Relaxed structures: Pnma PtSi(100) on F-43m NiMnSb(111)

2 cells of PtSi(100) on 3 of NiMnSb(111), with [01-1] along [2-1-1]; the film is strained by +4.9% and −0.4% in the plane and −2.2% along its normal. The learned potential PET-MAD placed the film on the substrate, for up to three pairs of terminations. DFT then relaxed up to 6 Å on each side of the interface, with the rest of the substrate held and the rest of the film rigid, and the same atoms of each slab alone.

The interface (12 Mn, 12 Ni, 20 Pt, 12 Sb and 20 Si atoms), relaxed in r2SCAN+rVV10:
76
Lattice="0 7.185 0 -6.2224 -3.5925 0 0 0 40.32" pbc="T T F"
Sb -2.074 -1.198 7.16
Sb -4.148 2.395 7.16
Sb 0 2.395 7.16
Ni -4.148 -2.395 8.007
Ni -2.074 1.198 8.007
Ni 0 4.79 8.007
Mn -4.148 0 8.854
Mn 0 0 8.854
Mn -2.074 3.593 8.854
Sb -4.148 -2.395 10.548
Sb -2.074 1.198 10.548
Sb 0 4.79 10.548
Ni -4.148 0 11.394
Ni 0 0 11.394
Ni -2.074 3.593 11.394
Mn -2.074 -1.198 12.241
Mn -4.148 2.395 12.241
Mn 0 2.395 12.241
Sb -4.148 0 13.935
Sb 0 0 13.935
Sb -2.074 3.593 13.935
Ni -6.221 -1.191 14.775
Ni -4.154 2.393 14.776
Ni -2.07 5.983 14.778
Mn -4.149 -2.396 15.596
Mn -2.07 1.194 15.573
Mn -0.002 4.789 15.65
Sb -6.217 -1.171 17.32
Sb -4.158 2.384 17.316
Sb -2.072 5.959 17.324
Ni -4.146 -2.388 18.118
Ni -2.066 1.196 18.054
Ni -0.015 4.766 18.263
Mn -0.003 7.108 18.963
Mn -4.214 0.042 19.138
Mn -1.987 3.61 19.236
Si -2.043 1.138 20.219
Si -4.234 4.682 20.298
Pt -0.101 4.761 21.097
Pt -3.601 2.563 21.323
Pt -3.162 -0.614 21.51
Pt -0.109 0.559 21.458
Si -5.506 -0.836 22.055
Si -2.2 4.403 22.135
Si -2.104 0.882 23.074
Si -5.285 2.597 23.067
Pt -0.12 4.194 24.027
Pt -6.06 -2.381 24.108
Pt -2.898 2.976 24.067
Pt -3.213 -1.214 24.163
Si -4.125 0.896 25.033
Si -1.004 6.285 25.054
Si -1.054 2.692 25.78
Si -4.166 4.489 25.78
Pt -2.983 -0.653 26.818
Pt -0.191 0.61 26.777
Pt -6.094 1.143 26.818
Pt -3.302 2.407 26.777
Si -5.229 -0.938 27.813
Si -2.117 4.45 27.813
Si -2.142 0.812 28.587
Si -5.253 2.609 28.587
Pt -6.11 -2.47 29.468
Pt -3.324 -1.216 29.548
Pt -2.998 2.919 29.468
Pt -0.212 4.173 29.548
Si -4.174 0.9 30.673
Si -1.063 6.288 30.673
Si -1.05 2.721 31.374
Si -4.161 4.518 31.374
Pt -0.134 0.718 32.241
Pt -3.245 2.515 32.241
Pt -3.009 -0.675 32.335
Pt -6.12 1.121 32.335
Si -5.231 -0.931 33.17
Si -2.12 4.457 33.17

The strained slab of Pnma PtSi(100) alone (20 Pt and 20 Si atoms), relaxed in r2SCAN+rVV10:
40
Lattice="0 7.185 0 -6.2224 -3.5925 0 0 0 26.88" pbc="T T F"
Si -1.931 1.241 6.987
Si -4.102 4.683 7.043
Pt -3.565 2.564 7.944
Pt -6.207 -3.08 7.992
Pt -3.007 -0.651 8.118
Pt -6.123 1.171 8.212
Si -5.34 -0.943 8.845
Si -2.115 4.345 8.832
Si -2.068 0.865 9.751
Si -5.195 2.666 9.814
Pt -6.048 -2.358 10.782
Pt -3.247 -1.214 10.85
Pt -2.861 2.978 10.763
Pt -0.124 4.184 10.9
Si -4.1 0.902 11.759
Si -1.012 6.297 11.763
Si -1.039 2.675 12.523
Si -4.15 4.471 12.523
Pt -0.175 0.593 13.52
Pt -3.286 2.389 13.52
Pt -2.968 -0.67 13.561
Pt -6.079 1.126 13.561
Si -5.213 -0.956 14.556
Si -2.102 4.433 14.556
Si -2.126 0.795 15.33
Si -5.237 2.591 15.33
Pt -6.094 -2.487 16.211
Pt -2.983 2.901 16.211
Pt -3.308 -1.234 16.291
Pt -0.197 4.155 16.291
Si -4.159 0.882 17.416
Si -1.048 6.271 17.416
Si -1.035 2.704 18.117
Si -4.146 4.5 18.117
Pt -0.119 0.701 18.984
Pt -3.23 2.497 18.984
Pt -2.994 -0.692 19.078
Pt -6.105 1.104 19.078
Si -5.216 -0.949 19.913
Si -2.104 4.44 19.913
